Relaxed point defects in InGa4Sb5 (R3m)

Each is one defect in a periodic cell, named by the atoms that it adds and removes. Nearby atoms may have rearranged, and its site needn't be the most stable one. Unless it was free, the lattice is the bulk crystal's, which may come from another functional.

Cd in place of one Ga atom (CdGa27In7Sb35, charge -1), relaxed in r2SCAN+rVV10:
70
Lattice="-8.7462 -7.5744 0 2.1865 -11.3616 0 0 -2.5248 17.9114" pbc="T T T"
In -4.374 -15.137 0.029
In -6.554 -11.365 0.009
In -4.384 -7.581 0.018
In 0.009 -7.572 0.015
Sb -6.565 -18.951 2.78
Sb -4.392 -15.13 2.833
Sb -6.564 -11.363 2.817
Sb -2.172 -11.331 2.779
Sb -4.388 -7.564 2.823
Sb 0.002 -7.555 2.821
Sb -2.216 -3.775 2.789
Ga -6.558 -16.457 3.667
Ga -4.327 -12.603 3.67
Ga 0.004 -12.63 3.663
Ga -6.558 -8.855 3.675
Ga -2.173 -8.829 3.668
Ga -4.38 -5.049 3.679
Ga -0.025 -5.032 3.67
Sb -6.575 -16.503 6.288
Sb -4.286 -12.559 6.291
Sb -0.009 -12.616 6.316
Sb -6.539 -8.873 6.326
Sb -2.164 -8.776 6.319
Sb -4.432 -5.045 6.328
Sb -0.081 -4.981 6.292
Ga -4.4 -17.73 7.155
Cd -6.549 -13.886 7.159
Ga -2.169 -13.887 7.16
Ga -4.3 -10.092 7.158
Ga -0.002 -10.118 7.158
Ga -2.208 -6.262 7.155
Ga -0.006 -2.512 7.16
Sb -4.378 -17.665 9.817
Sb -2.202 -13.889 9.821
Sb -4.378 -10.096 9.818
Sb -0.007 -10.088 9.818
Sb -2.185 -6.309 9.816
Sb 0.002 -2.528 9.821
Sb -6.567 -13.881 9.921
Ga -6.551 -18.948 10.665
Ga -4.377 -15.157 10.712
Ga -6.547 -11.376 10.715
Ga -2.178 -11.372 10.668
Ga -4.364 -7.583 10.67
Ga 0.012 -7.582 10.713
Ga -2.184 -3.796 10.671
Sb -6.558 -18.931 13.32
Sb -2.192 -11.362 13.324
Sb -4.376 -7.575 13.329
Sb -2.189 -3.786 13.328
Sb -4.363 -15.157 13.355
Sb -6.557 -11.336 13.357
Sb -0.024 -7.59 13.355
Ga -6.552 -16.424 14.185
Ga -2.17 -16.43 14.198
Ga -4.364 -12.637 14.186
Ga 0.014 -12.629 14.168
Ga -2.191 -8.861 14.21
Ga -6.551 -8.831 14.21
Ga 0.014 -5.066 14.168
Sb -6.562 -16.406 16.824
Sb -2.194 -16.402 16.83
Sb -4.378 -12.617 16.824
Sb 0.014 -12.604 16.803
Sb -6.564 -8.814 16.843
Sb -2.2 -8.847 16.843
Sb -0.002 -5.06 16.805
In -2.163 -13.871 17.888
In -2.189 -6.315 17.901
In 0.004 -2.546 17.889

Zn in place of one In atom (Ga64In15Sb80Zn, charge -1), relaxed in r2SCAN+rVV10:
160
Lattice="-17.4924 0 0 -8.7462 -15.1488 0 -8.7462 5.0496 17.9114" pbc="T T T"
Zn -17.488 0.004 0.013
Sb -17.494 0.001 2.643
Sb -24.064 -11.367 2.794
Sb -19.682 -11.362 2.808
Sb -15.304 -11.364 2.806
Sb -10.929 -11.37 2.79
Sb -21.869 -7.573 2.806
Sb -17.494 -7.572 2.807
Sb -13.12 -7.573 2.807
Sb -8.75 -7.577 2.812
Sb -19.68 -3.776 2.792
Sb -15.312 -3.777 2.79
Sb -10.936 -3.786 2.809
Sb -6.56 -3.785 2.812
Sb -13.13 0 2.797
Sb -8.749 -0.002 2.806
Sb -4.365 -0.004 2.79
Ga -26.242 -12.676 3.631
Ga -19.635 -1.234 3.629
Ga -15.352 -1.235 3.63
Ga -21.877 -12.625 3.659
Ga -17.492 -12.624 3.666
Ga -13.11 -12.631 3.66
Ga -10.937 -8.851 3.662
Ga -24.052 -8.847 3.662
Ga -19.681 -8.835 3.669
Ga -15.306 -8.837 3.666
Ga -21.856 -5.044 3.662
Ga -17.495 -5.038 3.658
Ga -13.132 -5.043 3.661
Ga -8.747 -5.049 3.669
Ga -10.943 -1.255 3.663
Ga -6.55 -1.253 3.663
Sb -26.239 -12.631 6.288
Sb -21.868 -12.623 6.312
Sb -17.494 -12.625 6.318
Sb -13.118 -12.625 6.312
Sb -24.055 -8.836 6.313
Sb -19.68 -8.835 6.32
Sb -15.306 -8.835 6.317
Sb -10.934 -8.838 6.312
Sb -21.867 -5.047 6.313
Sb -17.493 -5.047 6.311
Sb -13.122 -5.048 6.312
Sb -8.748 -5.049 6.321
Sb -19.673 -1.259 6.287
Sb -15.314 -1.257 6.287
Sb -10.935 -1.26 6.314
Sb -6.56 -1.261 6.313
Ga -26.239 -10.109 7.162
Ga -21.867 -10.1 7.176
Ga -17.492 -10.098 7.18
Ga -13.119 -10.101 7.176
Ga -24.05 -6.311 7.177
Ga -19.678 -6.308 7.176
Ga -15.308 -6.308 7.178
Ga -10.937 -6.313 7.175
Ga -21.857 -2.517 7.162
Ga -17.492 -2.518 7.162
Ga -13.131 -2.517 7.16
Ga -8.747 -2.52 7.176
Ga -19.673 1.259 7.162
Ga -15.31 1.261 7.163
Ga -10.936 1.265 7.179
Ga -6.557 1.265 7.177
Sb -26.239 -10.103 9.812
Sb -21.861 -10.101 9.824
Sb -17.491 -10.101 9.827
Sb -13.121 -10.103 9.824
Sb -24.047 -6.316 9.826
Sb -19.675 -6.315 9.824
Sb -15.307 -6.316 9.826
Sb -10.935 -6.315 9.824
Sb -21.862 -2.522 9.813
Sb -17.493 -2.526 9.812
Sb -13.122 -2.524 9.811
Sb -8.745 -2.522 9.826
Sb -19.677 1.261 9.812
Sb -15.306 1.26 9.813
Sb -10.93 1.264 9.826
Sb -6.558 1.266 9.825
Ga -28.423 -11.365 10.679
Ga -24.052 -11.363 10.675
Ga -19.675 -11.362 10.698
Ga -15.307 -11.36 10.701
Ga -26.236 -7.577 10.678
Ga -21.859 -7.577 10.693
Ga -17.491 -7.578 10.699
Ga -13.123 -7.579 10.692
Ga -24.048 -3.787 10.677
Ga -19.679 -3.786 10.678
Ga -15.306 -3.788 10.679
Ga -10.935 -3.786 10.676
Ga -21.861 0.002 10.681
Ga -17.493 -0.001 10.677
Ga -13.118 0 10.679
Ga -8.743 0.006 10.693
Sb -28.423 -11.363 13.326
Sb -24.047 -11.364 13.321
Sb -19.667 -11.357 13.343
Sb -15.317 -11.354 13.348
Sb -26.234 -7.579 13.324
Sb -21.849 -7.584 13.342
Sb -17.492 -7.591 13.346
Sb -13.131 -7.584 13.341
Sb -24.045 -3.788 13.323
Sb -19.676 -3.79 13.324
Sb -15.306 -3.793 13.326
Sb -10.932 -3.787 13.323
Sb -21.864 0.003 13.328
Sb -17.489 -0.001 13.324
Sb -13.115 0 13.325
Sb -8.743 0.018 13.343
Ga -28.425 -8.834 14.179
Ga -24.044 -8.837 14.179
Ga -21.863 -5.055 14.181
Ga -17.493 -5.062 14.188
Ga -13.114 -5.055 14.18
Ga -26.236 -5.05 14.171
Ga -24.054 -1.261 14.181
Ga -19.677 -1.264 14.18
Ga -15.302 -1.265 14.18
Ga -10.924 -1.263 14.18
Ga -21.872 2.532 14.189
Ga -17.488 2.526 14.179
Ga -13.11 2.528 14.185
Ga -19.674 -8.843 14.256
Ga -15.308 -8.837 14.256
Ga -8.747 2.532 14.258
Sb -28.436 -8.834 16.816
Sb -24.04 -8.84 16.815
Sb -30.625 -5.056 16.817
Sb -21.857 -5.055 16.817
Sb -17.5 -5.063 16.823
Sb -26.239 -5.046 16.81
Sb -19.68 -1.256 16.818
Sb -15.309 -1.262 16.817
Sb -28.423 -1.248 16.816
Sb -24.053 -1.244 16.818
Sb -21.88 2.543 16.824
Sb -17.492 2.529 16.817
Sb -13.109 2.529 16.819
Sb -32.943 -8.915 16.881
Sb -19.533 -8.929 16.881
Sb -26.246 2.701 16.882
In -30.663 -10.061 17.887
In -26.241 -10.091 17.902
In -21.817 -10.075 17.879
In -32.805 -6.367 17.884
In -19.684 -6.378 17.879
In -28.428 -6.306 17.903
In -24.053 -6.312 17.901
In -26.238 -2.52 17.902
In -21.87 -2.526 17.903
In -17.497 -2.535 17.904
In -13.117 -2.526 17.902
In -28.378 1.293 17.883
In -24.106 1.3 17.88
In -19.69 1.274 17.903
In -15.299 1.268 17.905

Zn in place of one In atom (Ga64In15Sb80Zn, atomic moments summing to 0.6 μB), relaxed in r2SCAN+rVV10:
160
Lattice="-17.4924 0 0 -8.7462 -15.1488 0 -8.7462 5.0496 17.9114" pbc="T T T"
In -21.925 -15.124 0.003
In -13.078 -15.129 0
In -24.073 -11.42 -0.001
In -19.69 -11.356 0.016
In -15.319 -11.361 0.012
In -21.873 -7.576 0.014
In -17.499 -7.563 0.015
In -13.128 -7.576 0.016
In -8.758 -7.581 0.016
In -19.631 -3.754 0
In -10.943 -3.782 0.016
In -6.558 -3.785 0.017
In -8.756 0.004 0.014
Zn -17.499 0 0.054
Sb -17.496 0.001 2.674
Sb -24.065 -11.368 2.816
Sb -19.684 -11.361 2.826
Sb -15.305 -11.363 2.822
Sb -10.929 -11.367 2.812
Sb -21.866 -7.573 2.823
Sb -17.493 -7.566 2.826
Sb -13.121 -7.573 2.824
Sb -8.748 -7.575 2.827
Sb -19.68 -3.773 2.815
Sb -15.31 -3.775 2.812
Sb -10.934 -3.786 2.825
Sb -6.561 -3.787 2.826
Sb -13.131 0 2.817
Sb -8.748 -0.001 2.822
Sb -4.368 -0.004 2.814
Ga -26.244 -12.674 3.657
Ga -21.877 -12.625 3.679
Ga -17.493 -12.623 3.68
Ga -13.113 -12.629 3.675
Ga -24.053 -8.845 3.676
Ga -19.679 -8.835 3.683
Ga -15.308 -8.837 3.68
Ga -10.937 -8.846 3.678
Ga -8.749 -5.05 3.686
Ga -21.859 -5.046 3.676
Ga -17.494 -5.035 3.678
Ga -13.13 -5.045 3.675
Ga -10.942 -1.257 3.676
Ga -6.556 -1.259 3.679
Ga -19.641 -1.236 3.655
Ga -15.351 -1.237 3.654
Sb -26.242 -12.63 6.31
Sb -21.87 -12.622 6.328
Sb -17.495 -12.623 6.328
Sb -13.121 -12.625 6.324
Sb -24.055 -8.835 6.325
Sb -19.682 -8.832 6.33
Sb -15.307 -8.833 6.329
Sb -10.936 -8.837 6.326
Sb -21.867 -5.047 6.325
Sb -17.494 -5.044 6.327
Sb -13.124 -5.048 6.324
Sb -8.75 -5.049 6.336
Sb -19.676 -1.258 6.308
Sb -15.315 -1.257 6.307
Sb -10.938 -1.259 6.325
Sb -6.563 -1.261 6.327
Ga -26.241 -10.105 7.174
Ga -21.868 -10.097 7.185
Ga -17.495 -10.096 7.183
Ga -13.121 -10.101 7.184
Ga -24.052 -6.31 7.188
Ga -19.679 -6.306 7.184
Ga -15.31 -6.308 7.187
Ga -10.939 -6.312 7.186
Ga -21.861 -2.518 7.174
Ga -17.495 -2.517 7.178
Ga -13.13 -2.519 7.173
Ga -8.751 -2.52 7.186
Ga -19.678 1.262 7.18
Ga -15.312 1.262 7.178
Ga -10.937 1.265 7.187
Ga -6.56 1.265 7.185
Sb -26.24 -10.101 9.823
Sb -21.862 -10.102 9.831
Sb -17.493 -10.1 9.828
Sb -13.122 -10.104 9.831
Sb -24.047 -6.316 9.836
Sb -19.676 -6.314 9.831
Sb -15.308 -6.315 9.834
Sb -10.937 -6.317 9.835
Sb -21.865 -2.524 9.824
Sb -17.493 -2.525 9.826
Sb -13.124 -2.525 9.823
Sb -8.748 -2.522 9.835
Sb -19.679 1.262 9.826
Sb -15.306 1.262 9.826
Sb -10.932 1.262 9.833
Sb -6.559 1.265 9.832
Ga -28.424 -11.363 10.686
Ga -24.053 -11.361 10.682
Ga -19.676 -11.363 10.698
Ga -15.309 -11.361 10.7
Ga -26.237 -7.576 10.686
Ga -21.858 -7.578 10.698
Ga -17.492 -7.578 10.698
Ga -13.125 -7.58 10.696
Ga -24.051 -3.787 10.685
Ga -19.68 -3.786 10.684
Ga -15.308 -3.789 10.687
Ga -10.938 -3.787 10.682
Ga -21.863 0 10.687
Ga -17.493 0 10.684
Ga -13.119 -0.001 10.686
Ga -8.745 0.005 10.699
Sb -28.425 -11.363 13.334
Sb -24.049 -11.364 13.33
Sb -19.672 -11.362 13.345
Sb -15.317 -11.361 13.35
Sb -26.236 -7.577 13.333
Sb -21.853 -7.586 13.348
Sb -17.496 -7.59 13.346
Sb -13.133 -7.586 13.347
Sb -24.05 -3.788 13.333
Sb -19.68 -3.793 13.332
Sb -15.311 -3.794 13.336
Sb -10.938 -3.787 13.33
Sb -21.866 0.001 13.335
Sb -17.493 -0.002 13.331
Sb -13.118 -0.001 13.334
Sb -8.746 0.014 13.35
Ga -28.428 -8.836 14.188
Ga -24.049 -8.84 14.188
Ga -15.315 -8.846 14.249
Ga -21.867 -5.057 14.187
Ga -17.497 -5.065 14.198
Ga -13.121 -5.057 14.189
Ga -26.242 -5.048 14.182
Ga -24.055 -1.263 14.19
Ga -19.681 -1.267 14.185
Ga -15.306 -1.266 14.185
Ga -10.929 -1.264 14.191
Ga -21.872 2.528 14.196
Ga -17.49 2.524 14.184
Ga -13.114 2.526 14.193
Ga -19.675 -8.848 14.252
Ga -8.75 2.528 14.258
Sb -28.44 -8.829 16.825
Sb -24.039 -8.835 16.825
Sb -30.629 -5.053 16.826
Sb -17.504 -5.054 16.834
Sb -26.242 -5.035 16.82
Sb -21.859 -5.049 16.825
Sb -19.679 -1.253 16.823
Sb -15.308 -1.256 16.822
Sb -28.425 -1.239 16.828
Sb -24.05 -1.239 16.827
Sb -21.873 2.542 16.832
Sb -17.487 2.534 16.823
Sb -13.105 2.535 16.829
Sb -32.941 -8.919 16.879
Sb -19.528 -8.927 16.882
Sb -26.234 2.713 16.884
In -19.697 -6.381 17.906
In -24.112 1.296 17.906

Mg in place of one Ga atom (Ga63In16MgSb80, charge -1), relaxed in r2SCAN+rVV10:
160
Lattice="-17.4924 0 0 -8.7462 -15.1488 0 -8.7462 5.0496 17.9114" pbc="T T T"
In -8.747 -15.146 0.003
In -19.684 -11.361 0
In -17.499 -7.567 0
In -13.115 -7.562 0.007
In -4.389 -7.57 0.006
In -10.972 -3.761 0.001
In -6.524 -3.761 0.001
In -13.121 -0.003 0.001
In -8.742 -0.007 0.005
Sb -24.045 -11.384 2.809
Sb -19.684 -11.36 2.813
Sb -15.309 -11.361 2.812
Sb -10.942 -11.379 2.808
Sb -8.754 -7.666 2.782
Sb -21.886 -7.571 2.817
Sb -17.498 -7.572 2.814
Sb -13.115 -7.562 2.819
Sb -19.662 -3.785 2.809
Sb -15.336 -3.782 2.807
Sb -11.016 -3.745 2.785
Sb -6.48 -3.738 2.784
Sb -17.492 0 2.811
Sb -13.127 0.014 2.813
Sb -8.741 -0.012 2.817
Sb -4.357 0.024 2.81
Mg -8.745 -5.048 3.629
Ga -26.24 -12.626 3.669
Ga -21.87 -12.629 3.667
Ga -17.496 -12.633 3.662
Ga -13.117 -12.618 3.67
Ga -24.074 -8.87 3.653
Ga -10.928 -8.865 3.651
Ga -19.696 -8.829 3.663
Ga -15.301 -8.829 3.663
Ga -21.848 -5.028 3.653
Ga -17.499 -5.044 3.671
Ga -13.149 -5.015 3.656
Ga -19.676 -1.26 3.67
Ga -15.307 -1.258 3.672
Ga -10.955 -1.259 3.655
Ga -6.52 -1.254 3.654
Sb -26.242 -12.62 6.319
Sb -21.863 -12.622 6.317
Sb -17.494 -12.628 6.313
Sb -13.125 -12.619 6.32
Sb -24.061 -8.826 6.309
Sb -19.689 -8.833 6.314
Sb -15.306 -8.828 6.314
Sb -10.935 -8.821 6.308
Sb -21.878 -5.052 6.31
Sb -17.495 -5.05 6.32
Sb -13.107 -5.049 6.312
Sb -19.68 -1.262 6.32
Sb -15.301 -1.26 6.32
Sb -10.919 -1.271 6.311
Sb -6.566 -1.269 6.31
Sb -8.744 -5.051 6.375
Ga -26.245 -10.088 7.165
Ga -21.882 -10.092 7.168
Ga -17.496 -10.096 7.155
Ga -13.112 -10.088 7.169
Ga -24.069 -6.303 7.203
Ga -19.691 -6.304 7.171
Ga -15.295 -6.298 7.171
Ga -10.912 -6.299 7.204
Ga -21.871 -2.526 7.167
Ga -17.49 -2.522 7.172
Ga -13.109 -2.525 7.167
Ga -8.74 -2.546 7.206
Ga -19.682 1.265 7.172
Ga -15.306 1.268 7.171
Ga -10.933 1.251 7.169
Ga -6.56 1.252 7.171
Sb -26.241 -10.098 9.814
Sb -21.867 -10.096 9.819
Sb -17.494 -10.099 9.798
Sb -13.119 -10.097 9.819
Sb -24.043 -6.32 9.842
Sb -19.68 -6.314 9.821
Sb -15.302 -6.312 9.821
Sb -10.944 -6.318 9.843
Sb -21.866 -2.528 9.815
Sb -17.491 -2.526 9.821
Sb -13.117 -2.524 9.815
Sb -8.745 -2.51 9.844
Sb -19.677 1.261 9.821
Sb -15.305 1.263 9.821
Sb -10.929 1.262 9.819
Sb -6.559 1.26 9.821
Ga -28.423 -11.36 10.679
Ga -24.056 -11.357 10.677
Ga -19.677 -11.358 10.665
Ga -15.31 -11.359 10.664
Ga -26.239 -7.574 10.685
Ga -21.862 -7.574 10.695
Ga -17.49 -7.577 10.666
Ga -13.124 -7.576 10.695
Ga -24.052 -3.789 10.683
Ga -19.682 -3.786 10.678
Ga -15.3 -3.786 10.68
Ga -10.933 -3.785 10.682
Ga -21.864 -0.005 10.679
Ga -17.491 0 10.686
Ga -13.116 -0.001 10.679
Ga -8.745 0.008 10.696
Sb -28.422 -11.364 13.325
Sb -24.05 -11.364 13.323
Sb -19.668 -11.357 13.308
Sb -15.312 -11.359 13.307
Sb -26.234 -7.579 13.332
Sb -21.857 -7.579 13.336
Sb -17.487 -7.587 13.31
Sb -13.122 -7.581 13.336
Sb -24.047 -3.789 13.33
Sb -19.675 -3.787 13.324
Sb -15.3 -3.788 13.325
Sb -10.931 -3.788 13.329
Sb -21.864 -0.003 13.324
Sb -17.489 -0.003 13.332
Sb -13.117 -0.002 13.325
Sb -8.745 0.006 13.337
Ga -28.423 -8.84 14.188
Ga -24.045 -8.84 14.185
Ga -19.671 -8.838 14.184
Ga -15.305 -8.843 14.185
Ga -26.237 -5.05 14.185
Ga -21.859 -5.05 14.185
Ga -17.488 -5.064 14.157
Ga -13.116 -5.053 14.185
Ga -24.051 -1.261 14.186
Ga -19.678 -1.264 14.197
Ga -15.301 -1.264 14.201
Ga -10.931 -1.262 14.186
Ga -21.876 2.531 14.158
Ga -17.489 2.525 14.196
Ga -13.104 2.532 14.159
Ga -8.743 2.53 14.183
Sb -32.799 -8.839 16.819
Sb -28.421 -8.839 16.823
Sb -24.051 -8.835 16.821
Sb -19.674 -8.833 16.819
Sb -17.492 -5.072 16.782
Sb -30.615 -5.045 16.821
Sb -26.241 -5.045 16.822
Sb -21.865 -5.039 16.821
Sb -28.436 -1.26 16.821
Sb -24.053 -1.258 16.822
Sb -19.671 -1.25 16.83
Sb -15.323 -1.251 16.834
Sb -26.243 2.532 16.817
Sb -21.886 2.538 16.783
Sb -17.493 2.515 16.83
Sb -13.101 2.54 16.784
In -24.051 -6.308 17.91
In -19.678 -6.308 17.908
In -15.312 -6.314 17.909
In -17.5 -2.569 17.909
In -24.056 1.272 17.907
In -10.938 1.268 17.909
In -13.115 5.05 17.91

Pd in place of one In atom (Ga28In6PdSb35, charge -1), relaxed in r2SCAN+rVV10:
70
Lattice="-8.7462 -7.5744 0 2.1865 -11.3616 0 0 -2.5248 17.9114" pbc="T T T"
In -4.481 -15.315 0.005
Pd 2.163 -11.372 0.065
Sb -6.551 -18.893 2.658
Sb -4.399 -15.157 2.818
Sb -2.179 -11.362 2.789
Sb -6.563 -11.31 2.79
Sb -4.37 -7.557 2.786
Sb 0.023 -7.584 2.808
Sb -2.176 -3.735 2.807
Ga -4.371 -12.622 3.632
Ga -6.604 -8.776 3.649
Ga -2.174 -8.843 3.641
Ga -4.353 -5.045 3.646
Ga 0.018 -5.048 3.627
Ga -6.549 -16.478 3.701
Ga 0.078 -12.567 3.656
Sb -6.562 -16.402 6.342
Sb -4.381 -12.612 6.293
Sb -0.006 -12.601 6.312
Sb -6.56 -8.822 6.308
Sb -2.186 -8.83 6.3
Sb -4.375 -5.029 6.309
Sb -0.004 -5.037 6.293
Ga -4.358 -17.678 7.184
Ga -6.552 -13.883 7.165
Ga -2.18 -13.878 7.168
Ga -4.363 -10.098 7.16
Ga 0.007 -10.1 7.193
Ga -2.178 -6.317 7.158
Ga 0.004 -2.522 7.164
Sb -4.379 -17.67 9.84
Sb -6.562 -13.878 9.813
Sb -2.204 -13.875 9.823
Sb -4.374 -10.09 9.811
Sb -0.004 -10.094 9.844
Sb -2.2 -6.316 9.812
Sb -0.017 -2.522 9.817
Ga -6.553 -18.953 10.716
Ga -4.371 -15.156 10.702
Ga -6.55 -11.364 10.654
Ga -2.186 -11.363 10.701
Ga -4.371 -7.589 10.705
Ga 0.007 -7.572 10.678
Ga -2.198 -3.805 10.671
Sb -0.03 -15.151 13.318
Sb -6.57 -11.352 13.291
Sb 0.002 -7.565 13.326
Sb -6.579 -18.968 13.371
Sb -4.389 -15.144 13.354
Sb -2.202 -11.354 13.351
Sb -4.391 -7.585 13.359
Ga -6.561 -16.442 14.202
Ga -2.193 -16.436 14.208
Ga -0.035 -12.654 14.249
Ga -4.388 -12.621 14.203
Ga -2.171 -8.834 14.198
Ga 0.005 -5.042 14.16
Ga -6.554 -8.881 14.255
Sb -6.603 -16.412 16.845
Sb -4.366 -12.54 16.839
Sb -2.031 -8.736 16.835
Sb 0.063 -4.77 16.783
Sb -2.273 -16.509 16.85
Sb 0.101 -12.858 16.862
Sb -6.71 -9.084 16.886
In -2.23 -13.912 17.875
In -6.593 -13.81 17.876
In 0.017 -10.278 17.901
In -4.295 -9.946 17.868
In -2.096 -6.137 17.898

Pd in place of one In atom (Ga28In6PdSb35, charge +1), relaxed in r2SCAN+rVV10:
70
Lattice="-8.7462 -7.5744 0 2.1865 -11.3616 0 0 -2.5248 17.9114" pbc="T T T"
In -4.507 -15.14 0.029
In -2.109 -11.453 0.021
In -6.555 -11.215 0.007
In 0.018 -7.699 0.014
In -2.108 -3.749 0.02
Pd -8.66 -7.67 0.087
Sb -6.603 -18.883 2.697
Sb -4.422 -15.141 2.828
Sb -2.182 -11.364 2.823
Sb -6.587 -11.309 2.813
Sb -0.001 -7.576 2.819
Sb -4.417 -7.544 2.802
Sb -2.187 -3.75 2.822
Ga -4.393 -12.615 3.649
Ga -2.203 -8.833 3.631
Ga -6.573 -16.451 3.716
Ga 0.045 -12.595 3.695
Ga -6.622 -8.787 3.667
Ga -4.378 -5.031 3.65
Ga -0.002 -5.049 3.653
Sb -6.57 -16.393 6.347
Sb -4.39 -12.602 6.303
Sb -0.012 -12.606 6.333
Sb -6.576 -8.812 6.321
Sb -2.205 -8.822 6.289
Sb -4.382 -5.023 6.303
Sb -0.01 -5.037 6.307
Ga -2.189 -6.316 7.148
Ga -4.362 -17.665 7.17
Ga -6.56 -13.878 7.165
Ga -2.194 -13.877 7.156
Ga -4.369 -10.096 7.154
Ga -0.008 -10.093 7.16
Ga 0.002 -2.525 7.166
Sb -4.367 -17.672 9.82
Sb -6.559 -13.882 9.815
Sb -2.199 -13.881 9.809
Sb -4.359 -10.102 9.822
Sb -0.01 -10.087 9.809
Sb -2.197 -6.313 9.8
Sb -0.002 -2.53 9.817
Ga -6.554 -18.943 10.634
Ga -2.191 -3.804 10.637
Ga -4.364 -15.162 10.674
Ga -6.536 -11.373 10.652
Ga -2.153 -11.384 10.689
Ga -4.363 -7.597 10.667
Ga 0.002 -7.576 10.65
Sb -6.554 -18.932 13.281
Sb -4.367 -15.146 13.329
Sb -6.54 -11.365 13.3
Sb -4.363 -7.592 13.327
Sb 0.005 -7.586 13.3
Sb -2.189 -3.814 13.281
Sb -2.142 -11.387 13.364
Ga -6.561 -8.857 14.145
Ga 0.022 -5.07 14.11
Ga -6.547 -16.426 14.155
Ga -2.176 -16.441 14.166
Ga 0.078 -12.692 14.188
Ga -4.347 -12.634 14.19
Ga -2.16 -8.86 14.176
Sb -0.011 -4.842 16.731
Sb -2.214 -16.535 16.81
Sb -6.658 -16.327 16.796
Sb 0.284 -12.85 16.841
Sb -4.261 -12.581 16.831
Sb -6.826 -8.873 16.77
Sb -2.162 -8.856 16.82
In -4.499 -9.998 17.904

Pd in place of one In atom (Ga28In6PdSb35, charge -2, atomic moments summing to 0.6 μB), loosely relaxed in r2SCAN+rVV10:
70
Lattice="-8.7462 -7.5744 0 2.1865 -11.3616 0 0 -2.5248 17.9114" pbc="T T T"
Pd 2.167 -11.283 0.089
Sb -6.559 -18.913 2.648
Sb -4.395 -15.158 2.796
Sb -2.166 -11.365 2.768
Sb -6.556 -11.314 2.769
Sb -4.376 -7.56 2.763
Sb 0.029 -7.584 2.782
Sb -2.181 -3.75 2.783
Ga -4.361 -12.624 3.609
Ga 0.082 -12.587 3.65
Ga -6.607 -8.783 3.637
Ga -2.17 -8.842 3.613
Ga 0.023 -5.051 3.605
Ga -4.355 -5.049 3.632
Ga -6.544 -16.49 3.676
Sb -6.557 -16.395 6.326
Sb -4.373 -12.609 6.278
Sb -0.007 -12.608 6.31
Sb -6.551 -8.822 6.3
Sb -2.182 -8.826 6.282
Sb -4.369 -5.034 6.298
Sb 0.009 -5.034 6.275
Ga -4.355 -17.676 7.18
Ga -6.542 -13.88 7.167
Ga -2.18 -13.883 7.171
Ga -4.356 -10.098 7.161
Ga 0.011 -10.098 7.182
Ga -2.164 -6.311 7.151
Ga 0.012 -2.522 7.163
Sb -4.377 -17.664 9.837
Sb -6.559 -13.874 9.817
Sb -2.199 -13.879 9.826
Sb -4.377 -10.09 9.812
Sb -0.003 -10.087 9.836
Sb -2.187 -6.308 9.805
Sb -0.014 -2.521 9.817
Ga -6.553 -18.949 10.718
Ga -4.368 -15.151 10.718
Ga -6.552 -11.364 10.684
Ga -2.186 -11.362 10.697
Ga -4.359 -7.581 10.692
Ga 0.012 -7.568 10.698
Ga -2.19 -3.802 10.695
Sb -0.011 -15.144 13.34
Sb -2.212 -11.36 13.341
Sb -6.583 -11.346 13.322
Sb -4.369 -7.574 13.339
Sb 0.012 -7.556 13.343
Sb -6.569 -18.966 13.367
Sb -4.384 -15.145 13.367
Ga -6.556 -16.448 14.21
Ga -2.178 -16.429 14.215
Ga -4.397 -12.618 14.221
Ga -0.034 -12.634 14.249
Ga -2.16 -8.841 14.186
Ga -6.528 -8.85 14.254
Ga 0.005 -5.046 14.256
Sb -6.569 -16.416 16.848
Sb -2.057 -8.769 16.819
Sb -2.241 -16.479 16.854
Sb 0.108 -12.815 16.855
Sb -4.393 -12.56 16.855
Sb -6.711 -9.02 16.867
Sb 0.023 -4.742 16.876
In -2.208 -13.897 17.844
In -6.639 -13.833 17.844
In -4.321 -9.957 17.835
In -4.425 -17.832 17.882
In 0.031 -10.265 17.863
In -2.085 -6.199 17.862

Pd in place of one In atom (Ga28In6PdSb35, atomic moments summing to 0.6 μB), relaxed in r2SCAN+rVV10:
70
Lattice="-8.7462 -7.5744 0 2.1865 -11.3616 0 0 -2.5248 17.9114" pbc="T T T"
In -4.493 -15.232 0.022
In -2.155 -11.421 0.006
In 0.004 -7.708 0.004
In -2.098 -3.674 0.007
Pd -8.716 -7.668 0.097
Sb -6.586 -18.877 2.702
Sb -4.409 -15.143 2.829
Sb -2.184 -11.356 2.818
Sb -6.578 -11.304 2.805
Sb 0.009 -7.57 2.816
Sb -4.392 -7.544 2.799
Sb -2.181 -3.737 2.818
Ga -4.387 -12.611 3.647
Ga -2.186 -8.83 3.643
Ga 0.007 -5.042 3.648
Ga -6.563 -16.449 3.718
Ga 0.053 -12.58 3.684
Ga -6.612 -8.775 3.66
Ga -4.365 -5.032 3.653
Sb -4.384 -12.603 6.303
Sb -0.008 -12.603 6.328
Sb -6.566 -8.814 6.317
Sb -2.194 -8.819 6.299
Sb -4.377 -5.023 6.31
Sb -0.004 -5.034 6.306
Sb -6.567 -16.393 6.352
Ga -4.359 -17.669 7.18
Ga -6.553 -13.877 7.171
Ga -2.187 -13.875 7.167
Ga -4.363 -10.093 7.161
Ga -0.002 -10.095 7.176
Ga -2.182 -6.31 7.159
Ga 0.006 -2.521 7.169
Sb -4.373 -17.669 9.833
Sb -6.56 -13.878 9.818
Sb -2.204 -13.875 9.82
Sb -4.365 -10.096 9.82
Sb -0.011 -10.092 9.824
Sb -2.198 -6.312 9.811
Sb -0.008 -2.525 9.82
Ga -6.557 -18.945 10.671
Ga -4.368 -15.159 10.692
Ga -6.541 -11.367 10.658
Ga -2.17 -11.373 10.705
Ga -4.368 -7.592 10.688
Ga 0.005 -7.577 10.66
Ga -2.196 -3.8 10.656
Sb -6.566 -18.948 13.324
Sb -4.377 -15.151 13.346
Sb -6.553 -11.365 13.3
Sb -4.38 -7.592 13.347
Sb 0 -7.587 13.309
Sb -2.202 -3.806 13.304
Sb -2.17 -11.375 13.367
Ga 0.014 -5.069 14.127
Ga -6.555 -16.435 14.182
Ga -2.185 -16.442 14.195
Ga 0.029 -12.678 14.226
Ga -4.365 -12.635 14.203
Ga -6.563 -8.872 14.2
Ga -2.169 -8.851 14.193
Sb 0.044 -4.833 16.746
Sb -2.245 -16.52 16.839
Sb -6.628 -16.374 16.825
Sb -4.298 -12.567 16.841
Sb -6.786 -8.984 16.829
Sb -2.117 -8.789 16.834
Sb 0.199 -12.839 16.866
In -6.559 -13.782 17.9
In -4.412 -9.977 17.89
